Relaxed structures: R-3m Sr3V2O8(01-15) on I-42d CuGaSe2(103)

1 cell of Sr3V2O8(01-15) on 1 of CuGaSe2(103), with [2-1-10] along [010]; the film is strained by +0.3% and −4.2% in the plane and +2.0% along its normal. The learned potential PET-MAD placed the film on the substrate, for up to three pairs of terminations. DFT then relaxed up to 6 Å on each side of the interface, with the rest of the substrate held and the rest of the film rigid, and the same atoms of each slab alone.

The interface (16 Cu, 16 Ga, 48 O, 32 Se, 18 Sr and 12 V atoms), relaxed in r2SCAN+rVV10:
142
Lattice="5.5943 0 0 -2.7971 10.0444 0 0 0 57.6" pbc="T T F"
Se -1.743 9.321 7.133
Cu 2.649 0.664 7.843
Se -1.509 5.571 7.771
Cu -0.469 7.651 8.239
Ga -0.432 3.937 8.941
Se 4.246 1.71 9.04
Ga 2.873 9.735 9.244
Se 1.408 7.808 9.673
Cu 3.032 5.923 9.886
Se 1.428 4.074 10.444
Cu 2.714 2.082 10.877
Se 1.384 0.133 11.257
Ga 0.028 8.256 11.603
Se -1.431 6.341 11.983
Ga 0 4.428 12.388
Se 4.196 2.483 12.76
Cu 0 0.574 13.156
Se 1.42 8.691 13.54
Cu 2.797 6.765 13.925
Se 1.399 4.856 14.321
Ga 2.797 2.911 14.694
Se 1.377 0.984 15.078
Ga 0 9.101 15.462
Se -1.399 7.157 15.835
Cu 0 5.248 16.231
Se 4.217 3.321 16.615
Cu 0 1.394 16.999
Se 1.399 9.53 17.396
Ga 2.797 7.585 17.768
Se 1.377 5.658 18.152
Ga 2.797 3.731 18.537
Se 1.399 1.786 18.909
Cu 0 9.921 19.305
Se -1.377 7.995 19.69
Cu 0 6.068 20.074
Se 4.196 4.159 20.47
Ga 0 2.214 20.843
Se 4.174 0.287 21.227
Ga 2.797 8.405 21.611
Se 1.399 6.46 21.984
Cu 2.797 4.551 22.38
Se 1.42 2.624 22.764
Cu 2.797 0.697 23.149
Se -1.399 8.832 23.545
Ga 0 6.888 23.917
Se 4.174 4.961 24.301
Ga 0 3.034 24.686
Se 4.196 1.089 25.058
Cu 2.797 9.225 25.454
Se 1.395 7.317 25.877
Cu 2.82 5.426 26.228
Se 1.437 3.487 26.57
Ga 2.782 1.505 26.974
Se -1.444 9.635 27.377
Ga 0.019 7.761 27.849
Se -1.422 5.821 28.176
Cu -0.034 3.893 28.387
Se 4.291 1.93 28.819
Cu 2.78 9.974 29.353
Se 1.312 8.14 29.874
Ga 2.671 6.178 30.035
Se 1.25 4.28 30.35
Ga 2.697 2.365 30.54
Se 1.582 0.378 31.084
O 3.378 6.249 31.835
O 3.727 2.816 32.155
O 2.602 8.669 33.02
O 1.059 3.032 33.231
Sr -0.48 4.838 33.16
V 2.698 7.016 33.271
Sr -0.236 1.003 33.441
Sr -0.156 8.749 33.467
V 2.658 2.692 33.552
O 1.136 6.559 33.772
O 2.845 1.109 34.156
O -1.701 6.703 34.45
O 3.303 3.775 34.665
O 0.058 1.912 35.635
O 1.21 9.164 35.639
O -1.516 9.27 35.587
O 0.111 4.753 35.987
V 2.671 9.057 36.527
Sr 2.668 5.03 36.625
Sr -0.177 7.177 36.615
Sr 2.628 1.03 36.738
V -0.066 3.191 36.713
O 2.729 7.456 37.116
O 4.071 3.046 37.613
O 1.28 3.004 37.754
O 5.501 0.072 37.857
O -0.094 8.61 38.551
O -1.502 5.728 38.715
O 1.311 5.732 38.712
O 2.703 1.183 39.275
V -0.094 5.527 39.672
Sr -0.094 1.507 39.773
Sr 2.702 3.622 39.787
Sr 2.704 7.591 39.774
V -0.094 9.649 39.89
O -0.09 3.947 40.285
O -1.502 9.447 40.847
O 1.314 9.445 40.846
O -0.094 6.561 41.014
O 2.703 5.054 41.708
O 1.295 2.172 41.872
O 4.108 2.176 41.868
O 2.703 7.672 42.431
V 2.703 1.971 42.829
Sr 5.499 0.066 42.943
Sr -0.093 4.035 42.931
Sr -0.094 7.995 42.93
V 2.703 6.093 43.046
O 2.707 0.391 43.442
O -1.483 5.889 44.002
O 1.296 5.891 44.004
O 2.703 3.005 44.17
O -0.094 1.498 44.864
O -1.486 8.664 45.024
O 1.295 8.661 45.028
O 0.026 4.153 45.575
Sr 2.698 4.489 46.014
V 2.693 8.485 45.982
Sr 2.707 0.456 46.145
Sr -0.096 6.604 46.139
V -0.092 2.566 46.175
O 2.627 6.904 46.646
O 4.018 2.427 47.005
O 1.264 2.333 47.202
O 2.633 9.647 47.206
O -0.362 8.22 47.914
O -1.309 5.052 48.019
O 1.455 5.151 48.712
O 2.892 0.744 48.952
Sr 2.788 3.116 49.069
Sr 3.056 7.051 49.202
Sr -0.058 0.734 49.303
V -0.147 4.81 49.281
V -0.027 9.108 49.353
O -0.263 3.155 49.808
O 1.454 8.708 50.043
O -1.393 8.998 50.324
O -0.691 5.844 50.449

The strained slab of R-3m Sr3V2O8(01-15) alone (48 O, 18 Sr and 12 V atoms), relaxed in r2SCAN+rVV10:
78
Lattice="5.5943 0 0 -2.7971 10.0444 0 0 0 32" pbc="T T F"
O 3.337 5.809 6.922
O 4.049 2.674 7.047
O 1.207 2.969 7.328
O 2.956 8.5 7.569
V 2.685 2.55 8.016
Sr -0.086 0.885 8.052
V 2.803 6.848 8.088
Sr -0.396 4.616 8.171
Sr -0.147 8.545 8.296
O 2.55 0.865 8.399
O 1.188 6.527 8.637
O -1.644 6.586 9.362
O 3.037 3.408 9.473
O 1.406 9.349 10.132
O 0.082 2.001 10.163
O -1.346 9.215 10.384
O 0.072 4.75 10.709
Sr 2.752 1.156 11.223
Sr 2.756 5.046 11.228
V 2.74 9.088 11.181
Sr -0.039 7.162 11.349
V -0.005 3.171 11.38
O 2.58 7.5 11.775
O 4.176 3.001 12.329
O 1.371 2.999 12.365
O 5.498 0.098 12.502
O -0.096 8.636 13.196
O -1.505 5.754 13.36
O 1.309 5.758 13.356
O 2.701 1.209 13.919
V -0.096 5.553 14.317
Sr -0.096 1.533 14.418
Sr 2.7 3.648 14.432
Sr 2.702 7.617 14.419
V -0.096 9.675 14.534
O -0.093 3.973 14.93
O -1.504 9.473 15.492
O 1.312 9.471 15.491
O -0.096 6.587 15.658
O 2.701 5.08 16.353
O 1.292 2.198 16.516
O 4.106 2.202 16.513
O 2.701 7.698 17.076
V 2.701 1.997 17.473
Sr 5.497 0.092 17.588
Sr -0.096 4.061 17.576
Sr -0.096 8.021 17.575
V 2.701 6.119 17.691
O 2.705 0.417 18.086
O -1.485 5.915 18.647
O 1.294 5.917 18.648
O 2.701 3.031 18.815
O -0.096 1.524 19.509
O -1.488 8.69 19.669
O 1.292 8.687 19.673
O 0.024 4.179 20.219
V 2.691 8.511 20.627
Sr 2.696 4.515 20.658
Sr 2.705 0.482 20.79
V -0.094 2.592 20.82
Sr -0.098 6.63 20.783
O 2.625 6.93 21.29
O 4.015 2.453 21.649
O 1.262 2.359 21.847
O 2.631 9.673 21.85
O -0.365 8.246 22.558
O -1.311 5.078 22.663
O 1.453 5.177 23.357
O 2.89 0.77 23.596
Sr 2.786 3.142 23.713
Sr 3.054 7.077 23.847
Sr -0.06 0.76 23.948
V -0.149 4.836 23.925
V -0.03 9.134 23.998
O -0.265 3.181 24.453
O 1.452 8.734 24.688
O -1.395 9.024 24.969
O -0.693 5.87 25.094

The interface (16 Cu, 16 Ga, 48 O, 32 Se, 18 Sr and 12 V atoms), relaxed in r2SCAN+rVV10:
142
Lattice="5.5943 0 0 -2.7971 10.0444 0 0 0 57.6" pbc="T T F"
Se 4.053 0.865 7.161
Se 1.378 7.05 8.005
Ga 2.309 9.265 8.252
Se 1.384 3.21 8.914
Cu 2.961 1.285 9.216
Ga 2.435 5.297 9.169
Se -1.388 9.44 9.729
Cu 0.094 7.519 10
Se -1.287 5.599 10.575
Ga 0.019 3.526 10.87
Se 4.153 1.66 11.284
Ga 2.824 9.808 11.674
Se 1.391 7.875 12.021
Cu 2.785 5.951 12.409
Se 1.42 4.018 12.821
Cu 2.797 2.091 13.206
Se 1.399 0.182 13.602
Ga 0 8.282 13.974
Se -1.42 6.355 14.359
Ga 0 4.428 14.743
Se 4.196 2.483 15.115
Cu 0 0.574 15.512
Se 1.42 8.691 15.896
Cu 2.797 6.765 16.28
Se 1.399 4.856 16.677
Ga 2.797 2.911 17.049
Se 1.377 0.984 17.433
Ga 0 9.101 17.817
Se -1.399 7.157 18.19
Cu 0 5.248 18.586
Se 4.217 3.321 18.971
Cu 0 1.394 19.355
Se 1.399 9.53 19.751
Ga 2.797 7.585 20.123
Se 1.377 5.658 20.508
Ga 2.797 3.731 20.892
Se 1.399 1.786 21.265
Cu 0 9.921 21.661
Se -1.377 7.995 22.045
Cu 0 6.068 22.429
Se 4.196 4.159 22.826
Ga 0 2.214 23.198
Se 4.174 0.287 23.582
Ga 2.797 8.405 23.967
Se 1.399 6.46 24.339
Cu 2.797 4.551 24.735
Se 1.42 2.624 25.12
Cu 2.797 0.697 25.504
Se -1.399 8.832 25.9
Ga 0.049 6.909 26.345
Se 4.183 4.994 26.648
Ga 0.01 3.066 27.022
Se 4.213 1.114 27.358
Cu 2.621 9.128 27.676
Se 1.375 7.255 28.412
Cu 2.939 5.398 28.638
Se 1.478 3.501 28.899
Ga 2.829 1.519 29.292
Se -1.406 9.624 29.446
Cu -0.325 3.858 30.311
Ga -0.261 7.718 30.3
Se -1.571 5.775 30.733
Se 4.171 1.971 31.197
Cu 0.237 0.354 31.258
O -0.041 8.211 32.241
O 1.54 1.012 32.612
O 2.687 8.648 32.617
O 1.397 3.919 32.931
V -1.447 8.205 33.338
Sr 1.42 6.379 33.383
Sr 4.107 4.108 33.526
V 1.328 2.337 33.627
Sr 3.844 0.189 33.684
O -1.616 6.597 33.868
O -0.156 2.143 34.485
O 2.635 2.177 34.734
O -1.107 9.096 34.752
O 1.451 7.744 35.409
O 0.01 4.971 35.49
O 2.818 4.863 35.646
O 4.198 0.355 36.167
V 1.356 4.705 36.517
Sr 1.353 0.671 36.599
Sr -1.423 6.772 36.582
Sr 4.178 2.799 36.669
V 1.387 8.797 36.741
O 1.246 3.121 37.128
O -0.012 8.592 37.699
O 2.791 8.621 37.69
O 1.328 5.757 37.845
O 4.125 4.25 38.539
O -0.064 1.372 38.699
O 2.717 1.369 38.703
O -1.469 6.868 39.263
V 4.125 1.167 39.66
Sr 1.329 3.231 39.762
Sr 1.328 7.192 39.761
Sr -1.47 9.307 39.775
V -1.469 5.289 39.877
O 1.332 9.632 40.273
O -0.061 5.085 40.834
O 2.718 5.087 40.835
O 4.126 2.201 41.001
O 1.328 0.695 41.696
O -0.064 7.86 41.856
O 2.717 7.857 41.859
O 1.328 3.312 42.419
V -1.469 7.656 42.816
Sr 4.125 3.636 42.918
Sr 1.327 5.751 42.931
Sr 1.329 9.719 42.919
V 1.328 1.733 43.034
O -1.466 6.076 43.429
O -0.079 1.531 43.991
O 2.736 1.529 43.99
O -1.469 8.689 44.158
O 1.328 7.183 44.852
O -0.08 4.301 45.016
O 2.733 4.304 45.012
O 1.448 9.837 45.562
Sr 1.323 0.129 46.001
V 1.318 4.125 45.97
Sr 4.123 2.244 46.126
Sr -1.465 6.141 46.133
V 1.33 8.251 46.163
O 1.252 2.544 46.633
O -0.155 8.112 46.992
O 1.258 5.287 47.193
O 2.686 8.017 47.19
O 3.857 3.861 47.901
O 2.911 0.692 48.006
O 0.08 0.791 48.7
O -1.28 6.429 48.939
Sr -1.384 8.8 49.057
Sr 1.681 2.691 49.19
V 4.072 0.45 49.268
V 4.192 4.748 49.341
Sr 1.364 6.419 49.29
O 1.159 8.84 49.796
O 0.079 4.348 50.031
O 2.826 4.638 50.312
O 3.528 1.484 50.437
